Relaxed crystal structures

BaGe6N8 (Imm2), relaxed in r2SCAN:
{"group": "Imm2", "cell": {"a": 8.325, "b": 9.772, "c": 5.105}, "sites": [["Ba", "2a", 0, 0, 0], ["Ge", "4d", 0, 0.3748, 0.4695], ["Ge", "8e", 0.2038, 0.3406, 0.9787], ["N", "4c", 0.2018, 0, 0.5572], ["N", "4d", 0, 0.3113, 0.1278], ["N", "8e", 0.185, 0.3061, 0.6219]]}

RaGe6N8 (Imm2), relaxed in r2SCAN:
{"group": "Imm2", "cell": {"a": 8.365, "b": 9.813, "c": 5.121}, "sites": [["Ra", "2a", 0, 0, 0], ["Ge", "4d", 0, 0.3742, 0.4686], ["Ge", "8e", 0.2026, 0.3404, 0.9762], ["N", "4c", 0.2048, 0, 0.5495], ["N", "4d", 0, 0.3122, 0.127], ["N", "8e", 0.1833, 0.3037, 0.6211]]}

RaSi6N8 (Imm2), relaxed in r2SCAN:
{"group": "Imm2", "cell": {"a": 7.979, "b": 9.4, "c": 4.855}, "sites": [["Ra", "2a", 0, 0, 0], ["Si", "4d", 0, 0.3706, 0.485], ["Si", "8e", 0.1998, 0.3389, 0.9886], ["N", "4c", 0.2194, 0, 0.5398], ["N", "4d", 0, 0.3179, 0.1403], ["N", "8e", 0.1782, 0.2961, 0.6385]]}
